Relaxed structures: amorphous Zn52Ga36In12 oxide

A learned potential made each cell by melting and quenching, and DFT then relaxed it at 0 K.

A cell of the glass, with its volume free (Ga16In6O56Zn23), relaxed in r2SCAN+rVV10:
101
Lattice="10.6711 0 0 0 10.6711 0 0 0 10.6711" pbc="T T T"
O 7.744 1.718 0.204
O 5.144 2.721 0.249
Ga 9.737 7.363 0.218
O 1.93 10.01 0.344
O 9.33 5.623 0.597
O 5.574 10.574 0.693
Ga 6.734 9.055 0.794
Zn 10.325 3.963 1.148
Zn 1.747 1.165 1.218
O 3.423 7.484 1.315
Zn 7.367 6.018 1.39
O 1.515 4.256 1.469
O 0.302 7.836 1.497
Ga 2.052 8.647 1.563
In 8.528 1.2 2.046
Zn 5.439 3.396 2.008
O 6.412 7.658 2.036
O 7.986 9.847 2.068
O 0.055 1.058 2.238
Ga 4.853 0.423 2.3
O 3.233 1.239 2.46
O 9.255 3.231 2.564
O 6.578 4.826 2.641
O 6.2 1.647 2.87
Zn 4.617 7.748 2.877
Zn 2.344 4.69 3.124
O 8.799 6.498 3.224
Ga 10.523 7.161 3.154
O 1.841 9.185 3.271
O 4.116 3.964 3.399
Zn 0.14 10.223 3.379
O 4.875 9.666 3.469
Zn 8.269 4.558 3.623
In 7.786 8.386 3.558
O 1.19 6.164 3.897
Zn 3.471 2.262 4.134
In 10.492 2.373 4.154
O 9.916 8.687 4.168
O 8.7 1.127 4.311
Zn 5.48 5.147 4.309
Ga 7.028 1.863 4.499
O 4.353 6.805 4.543
O 1.721 3.299 4.593
Zn 2.461 10.311 4.692
O 6.88 3.569 5.011
O 0.736 0.632 5.052
Zn 2.579 7.024 5.136
O 9.573 4.077 5.2
O 6.739 8.824 5.222
Ga 5.291 10.126 5.262
O 3.859 0.761 5.361
Zn 0.125 5.472 5.469
O 1.79 8.668 5.925
Ga 10.549 8.654 5.936
O 6.454 0.86 5.981
O 6.6 5.889 5.954
Ga 2.334 3.721 6.315
O 4.123 3.505 6.47
O 1.918 5.518 6.496
Ga 6.09 7.599 6.535
In 7.951 4.341 6.645
O 10.26 6.975 6.571
Zn 8.194 0.464 6.78
O 4.795 9.172 6.845
Zn 0.375 0.782 6.953
O 9.685 9.897 6.963
Zn 5.331 2.079 7.112
Zn 5.073 5 7.149
Zn 2.98 9.116 7.422
O 1.544 2.553 7.571
O 9.488 1.896 7.697
O 7.333 8.255 7.822
O 6.404 3.588 7.99
O 9.421 4.761 8.037
O 5.031 6.676 7.989
In 0.925 6.508 8.152
O 1.801 10.597 8.183
Ga 0.017 3.403 8.47
Zn 5.872 9.679 8.456
O 7.219 0.435 8.73
O 4.571 1.075 8.657
Zn 8.863 9.089 8.692
Ga 2.758 1.437 8.773
O 2.358 7.966 8.875
O 1.13 4.77 9.247
Zn 6.83 7.037 9.217
O 10.527 7.949 9.307
Ga 8.95 1.329 9.5
Ga 0.924 9.565 9.549
Zn 5.519 4.144 9.712
O 9.947 10.47 9.738
Zn 8.543 4.54 9.784
In 3.963 7.132 9.936
O 5.572 8.452 9.988
O 9.868 2.966 10.103
O 3.836 5.064 10.079
Ga 6.014 1.279 10.153
O 6.884 5.421 10.208
O 2.176 2.253 10.287
Ga 2.348 4.11 10.517
O 8.137 8.177 10.498

A cell of the glass, with its volume free (Ga17In5O57Zn24), relaxed in r2SCAN+rVV10:
103
Lattice="10.8798 0 0 0 10.8798 0 0 0 10.8798" pbc="T T T"
In 2.741 0.882 0.1
Ga 1.837 8.355 0.189
Zn 6.253 0.513 0.386
O 8.744 4.523 0.409
O 5.197 7.926 0.738
O 9.394 0.148 0.923
Zn 10.712 1.493 0.87
Zn 6.902 8.596 0.966
O 2.761 7.072 1.184
Zn 9.916 9.186 1.234
O 4.528 0.75 1.302
O 0.315 5.867 1.29
In 7.271 3.756 1.612
O 8.554 7.994 1.599
Zn 4.387 2.71 1.658
O 0.84 8.784 1.75
O 1.463 0.837 1.861
Ga 9.882 4.768 1.869
O 10.624 3.089 1.97
O 5.392 4.24 2.103
O 6.74 10.36 2.078
Ga 4.17 7.771 2.274
Zn 8.385 0.433 2.554
Ga 0.994 7.01 2.568
Zn 1.879 10.125 2.849
O 2.908 2.89 2.931
O 7.953 2.268 2.973
O 8.505 5.222 3.028
O 3.728 9.488 3.011
Ga 5.146 10.74 2.986
Ga 1.118 2.628 3.056
Zn 8.586 7.32 3.413
O 5.222 6.912 3.523
O 5.244 1.669 3.738
Zn 5.281 5.053 3.826
O 10.478 7.182 3.847
O 2.256 6.884 3.907
O 9.099 10.561 4.252
Ga 6.866 2.306 4.427
O 0.853 4.068 4.443
O 0.703 1.514 4.473
Ga 3.683 2.337 4.501
O 1.195 9.655 4.715
Zn 2.387 5.173 4.802
O 5.783 10.17 4.786
Zn 8.543 4.742 4.875
Zn 5.552 8.156 4.927
O 6.641 4.046 4.985
O 7.628 8.186 4.963
Ga 10.72 10.874 5.075
O 3.939 4.058 5.155
Ga 7.595 10.135 5.274
In 0.833 7.62 5.459
Ga 0.267 2.855 5.749
O 3.457 0.974 5.778
Zn 2.889 9.916 5.75
O 7.184 1.211 5.907
O 3.974 8.354 5.979
O 9.396 3.381 6.109
O 8.604 6.054 6.274
Zn 5.343 0.565 6.501
Zn 5.417 4.11 6.528
O 2.023 6.189 6.638
O 10.438 0.862 6.67
Ga 8.403 7.817 6.71
O 10.269 8.196 6.931
Zn 8.652 1.734 7.037
O 5.148 5.92 7.116
O 7.852 9.724 7.107
Ga 3.645 7.043 7.219
O 1.397 2.978 7.283
Zn 3.149 2.048 7.496
O 1.905 9.252 7.475
O 4.997 2.572 7.647
Zn 9.12 4.815 7.555
Zn 1.337 4.893 7.934
O 5.047 10.269 8.048
O 7.24 7.573 8.326
O 7.341 4.32 8.426
Ga 0.301 8.922 8.37
In 0.476 1.286 8.534
Ga 6.38 5.959 8.541
Ga 6.59 9.342 8.471
O 2.601 0.689 8.738
Ga 3.331 9.686 8.683
O 9.165 1.813 8.91
O 10.447 4.746 8.884
O 3.85 7.823 8.875
O 10.585 10.361 9.312
In 5.53 3.302 9.554
O 2.214 5.424 9.636
Zn 8.782 3.471 9.748
Zn 8.82 0.092 9.851
O 0.539 7.829 9.871
O 5.402 5.344 9.974
O 7.14 10.032 10.106
Zn 0.286 5.94 10.214
O 0.992 2.197 10.369
Zn 2.114 3.748 10.36
Zn 4.069 6.639 10.467
O 2.847 9.735 10.519
O 3.751 2.788 10.622
O 6.84 2.341 10.856

A cell of the glass, with its volume free (Ga16In6O57Zn24), relaxed in r2SCAN+rVV10:
103
Lattice="10.8779 0 0 0 10.8779 0 0 0 10.8779" pbc="T T T"
O 0.169 4.354 0.041
O 9.278 9.649 0.104
Ga 1.932 4.648 0.273
O 7.704 6.921 0.499
Zn 6.358 0.374 0.679
In 9.827 2.92 0.98
Ga 4.728 3.069 1.039
Zn 3.98 7.021 0.999
Zn 3.142 9.92 1.057
O 6.096 9.39 1.221
O 10.418 7.256 1.274
O 2.368 5.973 1.417
Ga 2.062 1.816 1.452
O 2.996 3.476 1.457
In 6.966 5.065 1.455
O 7.91 1.088 1.616
Zn 9.237 10.501 1.811
O 5.129 5.919 2.142
O 3.089 8.382 2.058
O 3.258 0.586 2.177
O 0.468 2.142 2.227
Zn 8.811 7.314 2.205
O 5.946 3.182 2.435
O 8.694 3.659 2.542
In 1.131 7.156 2.604
Ga 7.541 2.251 2.961
Zn 3.502 5.111 2.964
Ga 6.541 9.338 3.066
O 8.378 8.939 3.199
O 7.898 5.991 3.272
O 5.737 0.015 3.545
O 9.727 0.234 3.533
O 0.215 5.641 3.806
Zn 3.857 7.997 3.775
O 0.691 8.774 3.8
Zn 9.423 4.82 3.948
Ga 3.72 0.326 4.044
Zn 0.275 1.375 4.046
O 2.698 6.547 4.173
O 5.797 8.023 4.181
Ga 9.933 9.449 4.283
Zn 5.335 3.359 4.385
O 3.504 3.856 4.399
O 2.058 1.103 4.644
O 7.207 2.459 4.749
Ga 6.854 6.556 4.674
O 3.501 9.555 4.937
Zn 6.518 0.765 5.254
O 4.574 1.559 5.284
Ga 1.502 5.591 5.257
O 5.973 5.067 5.365
Ga 2.674 2.62 5.501
O 1.123 3.759 5.612
Zn 1.589 8.905 5.627
O 10.207 1.608 5.928
Zn 5.125 9.112 5.945
O 9.082 4.471 6.007
O 10.497 9.477 6.032
O 7.935 7.161 6.054
Zn 7.23 3.801 6.39
O 0.549 6.79 6.356
O 6.663 10.177 6.386
Ga 10.455 3.313 6.503
Zn 9.628 6.467 6.609
Zn 4.645 5.74 6.676
O 2.773 5.581 6.902
Ga 10.23 0.112 6.978
O 5.125 7.657 7.208
Zn 4.718 1.568 7.263
O 2.994 2.448 7.369
O 2.467 8.777 7.474
O 6.483 2.437 7.575
Zn 1.716 6.94 7.915
In 7.067 7.024 7.948
Zn 2.204 4.061 8.028
O 8.796 10.686 8.062
O 6.039 5.208 8.161
Ga 6.85 10.499 8.213
O 0.659 0.181 8.317
O 0.132 3.568 8.263
O 4.899 10.775 8.367
Zn 4.197 8.78 8.598
O 9.093 6.391 8.67
Ga 1.492 9.539 8.886
O 7.07 8.782 9.139
Zn 0.741 1.922 9.248
O 0.69 7.938 9.319
Zn 9.762 4.675 9.433
Zn 4.697 5.496 9.54
In 6.747 2.886 9.565
O 2.829 5 9.597
Zn 3.709 0.769 9.708
Ga 9.041 0.198 9.841
O 7.234 0.725 9.79
O 2.953 9.8 10.047
O 4.828 7.427 10.167
In 9.742 7.689 10.265
O 10.106 1.522 10.391
O 2.196 1.701 10.472
O 8.295 3.888 10.568
O 5.076 1.634 10.846
O 5.606 4.261 10.783
Ga 6.459 8.149 10.782

A cell of the glass, with its volume free (Ga17In5O57Zn24), relaxed in r2SCAN+rVV10:
103
Lattice="10.788 0 0 0 10.788 0 0 0 10.788" pbc="T T T"
O 5.58 9.953 0.05
O 4.447 7.107 0.224
O 9.755 1.343 0.45
Ga 0.461 2.496 0.433
Ga 10.626 5.747 0.409
O 1.292 6.895 0.422
O 0.693 9.784 0.572
Zn 7.849 1.957 0.941
Zn 3.714 2.466 0.876
O 0.646 4.241 1.04
Zn 6.327 4.782 1.116
Ga 2.449 10.739 1.177
O 1.899 1.73 1.295
Ga 7.938 7.572 1.267
O 4.443 4.178 1.448
Zn 9.776 10.421 1.496
O 9.442 6.552 1.553
Ga 1.203 8.284 1.589
O 7.714 3.66 1.659
Ga 5.644 10.503 1.791
O 4.101 0.771 1.945
Ga 4.376 7.799 1.877
O 2.885 9.033 1.861
O 8.229 9.256 1.923
O 6.605 6.513 2.122
O 6.923 0.908 2.347
O 5.461 8.98 2.838
O 10.42 2.7 2.968
Zn 1.092 3.933 2.964
Zn 8.762 3.618 3.221
Ga 4.068 4.735 3.184
O 3.692 6.619 3.228
O 0.65 7.767 3.234
O 10.727 10.439 3.164
Zn 9.857 6.496 3.484
Zn 3.668 1.498 3.688
Zn 7.404 9.001 3.713
O 2.83 3.47 3.779
Ga 6.818 5.856 3.902
Ga 6.818 1.19 4.173
O 8.508 5.269 4.218
O 0.579 5.38 4.33
In 10.634 1.302 4.439
O 5.509 4.625 4.362
Zn 1.971 6.878 4.485
Ga 10.67 9.11 4.472
O 9.091 8.07 4.581
O 8.251 2.252 4.704
O 2.182 0.781 4.759
O 5.199 1.753 4.842
Zn 4.57 7.774 4.8
O 6.468 7.389 4.916
O 7.008 10.362 4.999
O 1.367 8.601 5.619
Zn 2.283 2.558 5.665
O 10.275 10.495 5.742
O 0.401 2.789 5.845
Ga 10.677 4.555 5.836
Zn 5.218 3.371 5.935
O 3.317 6.565 5.932
O 4.087 9.328 5.934
Ga 2.399 10.173 5.996
In 8.007 7.609 6.339
Ga 8.253 2.716 6.485
Zn 5.781 10.241 6.481
O 9.108 4.333 6.807
O 3.492 3.212 6.962
Zn 2.873 5.048 7.1
O 0.891 5.365 7.224
Zn 0.796 7.371 7.217
Ga 9.264 10.232 7.206
O 6.621 3.222 7.372
Zn 3.676 7.779 7.41
O 9.836 8.17 7.439
O 7.55 9.452 7.446
O 8.735 1.273 7.466
O 2.088 0.26 7.606
O 7.394 6.541 7.969
O 5.337 0.275 8.193
Zn 2.723 1.932 8.562
O 2.001 8.173 8.556
O 5.007 8.447 8.596
Zn 0.073 4.141 8.651
In 7.874 4.656 8.65
O 3.581 5.763 8.737
Zn 5.925 2.003 8.808
Zn 9.033 7.38 9.005
O 9.85 10.427 9.026
In 1.102 9.967 9.184
Ga 9.2 1.455 9.32
O 1.048 2.607 9.395
O 9.201 3.286 9.419
Ga 4.372 9.994 9.391
O 9.917 5.764 9.51
In 7.149 9.894 9.455
Zn 5.876 6.978 9.562
O 4.255 2.554 9.757
Zn 4.432 4.458 9.76
O 7.396 1.157 9.952
O 6.294 5.046 9.978
Zn 2.775 6.96 10.013
O 2.878 10.708 10.119
O 7.667 7.977 10.253

A cell of the glass, with its volume free (Ga16In6O57Zn24), relaxed in r2SCAN+rVV10:
103
Lattice="10.7492 0 0 0 10.7492 0 0 0 10.7492" pbc="T T T"
Zn 9.95 1.481 0.04
O 0.472 0.023 0.248
Ga 2.185 0.637 0.319
O 9.67 5.545 0.487
O 6.892 3.577 0.624
Zn 8.361 7.043 0.722
O 6.552 9.086 0.821
O 3.229 9.928 0.938
Ga 5.111 10.306 1.085
Zn 2.691 3.831 1.235
O 9.35 8.663 1.334
O 2.876 1.948 1.436
In 8.824 3.962 1.424
Ga 4.98 6.097 1.386
Ga 8.03 10.101 1.516
Zn 1.358 6.606 1.593
O 6.811 6.431 1.724
O 3.468 7.183 1.735
O 9.663 2.202 1.85
O 6.176 0.771 2.138
O 1.189 4.764 2.058
O 4.447 4.468 2.238
In 5.961 2.91 2.337
Zn 6.374 8.093 2.777
Zn 10.464 9.206 2.879
O 4.944 9.387 2.871
In 2.859 9.017 3.002
O 1.063 7.802 3.125
O 1.156 10.549 3.095
Zn 10.538 1.252 3.223
Zn 2.465 1.375 3.218
O 7.639 4.035 3.207
O 8.766 10.389 3.207
Zn 7.361 5.851 3.69
Ga 0.989 4.391 3.816
Ga 5.426 0.236 3.871
O 1.324 2.613 4.105
O 5.527 6.666 4.098
O 7.94 7.647 4.137
O 5.599 2.119 4.235
Zn 4.258 5.266 4.179
O 3.589 0.295 4.314
O 10.097 4.822 4.532
Zn 8.767 3.325 4.639
O 2.375 5.282 4.758
O 9.629 1.612 4.924
Zn 1.609 7.112 4.874
Ga 8.461 0.081 5.022
O 6.385 9.94 5.132
O 2.956 8.439 5.275
Zn 6.329 7.947 5.404
Zn 9.255 7.722 5.606
Ga 2.884 10.238 5.816
Zn 0.834 2.193 5.931
Ga 5.797 2.876 5.9
O 9.523 9.585 5.911
O 4.858 4.505 5.974
O 7.46 3.681 6.152
O 0.304 6.89 6.201
O 1.357 0.302 6.323
O 7.54 0.983 6.353
Ga 10.15 5.239 6.442
Zn 2.949 4.636 6.572
O 8.534 6.211 6.635
Ga 6.002 0 6.862
O 10.335 3.467 6.914
Zn 6.626 5.444 6.874
O 5.081 1.651 7.062
O 4.213 9.945 7.064
O 5.869 7.322 7.177
Zn 3.977 7.89 7.213
Ga 10.669 10.261 7.203
O 2.22 3.022 7.269
In 8.678 2.341 7.43
O 2.935 6.254 7.826
Zn 1.107 7.153 8.062
O 10.129 0.973 8.19
Zn 3.743 2.299 8.282
O 0.436 8.935 8.35
O 6.719 9.956 8.392
O 10.641 5.697 8.54
Zn 0.931 2.231 8.565
Zn 8.772 6.229 8.655
O 7.16 5.193 8.77
O 7.313 2.264 8.98
Zn 3.948 10.431 8.973
O 4.61 3.781 9.167
O 2.549 1.047 9.278
Ga 3.676 5.379 9.338
In 6.255 7.997 9.264
O 4.158 8.534 9.26
Ga 6.959 0.574 9.63
Ga 6.417 3.782 9.612
O 8.345 7.812 9.654
O 10.704 3.079 10.006
Ga 0.346 4.871 10.133
O 5.211 0.58 10.256
O 4.999 6.272 10.289
In 10.382 8.987 10.26
O 2.227 4.845 10.357
O 8.416 0.258 10.71
O 1.161 7.543 10.651
Zn 3.025 8.087 10.719

A cell of the glass, with its volume free (Ga17In5O57Zn24), relaxed in r2SCAN+rVV10:
103
Lattice="10.7519 0 0 0 10.7519 0 0 0 10.7519" pbc="T T T"
Zn 9.673 8.16 0.027
O 7.724 7.69 0.16
Ga 4.877 10.512 0.358
Zn 0.639 2.413 0.505
Zn 1.704 9.887 0.512
O 0.738 8.239 0.572
In 3.75 2.792 0.797
O 5.792 3.266 0.768
Zn 8.617 0.164 0.904
Zn 9.406 4.677 1.029
O 0.419 5.534 1.03
Zn 3.63 7.503 1.309
O 5.058 8.909 1.333
O 7.94 1.908 1.355
Ga 6.009 4.992 1.561
Ga 6.828 8.379 1.649
O 4.883 1.024 1.773
O 10.194 3.125 1.869
O 7.835 5.288 1.929
O 2.071 2.572 2.102
O 4.581 6.018 2.118
Ga 0.474 7.097 2.082
O 7.563 9.95 2.206
Ga 6.362 2.172 2.363
O 2.41 10.165 2.372
O 10.076 0.382 2.469
O 9.563 7.827 2.627
O 2.221 7.21 2.735
Ga 9.178 1.974 3.01
O 5.601 3.746 3.157
In 0.882 4.026 3.215
Zn 4.297 10.511 3.158
In 1.211 0.866 3.258
Ga 8.534 6.332 3.34
O 6.926 7.463 3.258
Zn 9.083 9.584 3.416
O 10.392 5.663 3.543
Zn 3.425 5.819 3.675
O 7.542 1.892 3.883
Zn 2.278 8.83 3.947
O 4.212 8.88 4.248
O 10.715 2.393 4.334
Ga 5.591 7.685 4.483
Ga 6.116 4.646 4.646
O 4.673 0.823 4.76
O 2.071 4.943 4.792
O 7.797 5.38 4.786
O 4.918 6.041 5.011
O 1.834 0.085 5.075
Zn 0.527 6.311 5.139
O 9.39 9.995 5.245
Zn 6.321 1.606 5.358
O 1.325 8.043 5.41
Zn 3.169 1.449 5.754
O 6.189 8.66 5.946
O 6.03 3.464 6.046
Zn 4.479 9.791 6.131
Zn 0.347 10.007 6.158
Zn 0.26 2.344 6.263
Zn 7.826 9.766 6.262
O 9.9 6.468 6.444
Zn 8.661 5.053 6.451
O 2.187 2.765 6.807
Zn 2.674 4.655 6.822
O 6.847 0.606 6.984
O 9.398 3.354 7.108
Ga 1.817 7.766 7.181
O 3.982 0.54 7.431
Zn 6.483 7.443 7.406
O 3.445 8.534 7.356
O 0.429 0.824 7.519
Zn 8.076 1.886 7.595
Ga 5.936 4.256 7.695
Ga 9.752 7.63 7.831
O 8.173 8.566 7.796
O 7.212 5.656 7.871
O 1.685 6.034 7.858
O 0.432 8.81 7.893
O 4.31 5.011 7.993
Ga 5.353 1.165 8.531
In 2.238 1.38 8.585
O 6.425 2.734 8.618
Ga 9.757 3.47 8.963
O 5.722 8.189 9.001
Zn 10.253 0.234 9.109
Ga 3.957 8.529 9.114
O 8.991 1.81 9.331
O 9.631 6.641 9.407
Zn 7.309 9.298 9.448
O 0.693 3.583 9.599
O 3.919 1.834 9.716
Ga 4.309 5.554 9.78
Ga 7.734 6.092 9.777
O 6.207 0.17 9.891
In 1.335 5.66 9.924
O 8.508 4.353 10.057
O 3.237 7.085 10.108
O 9.101 9.911 10.141
O 3.377 9.931 10.165
O 1.057 0.777 10.337
Zn 7.35 2.682 10.394
O 6.011 5.631 10.445
O 3.062 4.54 10.669
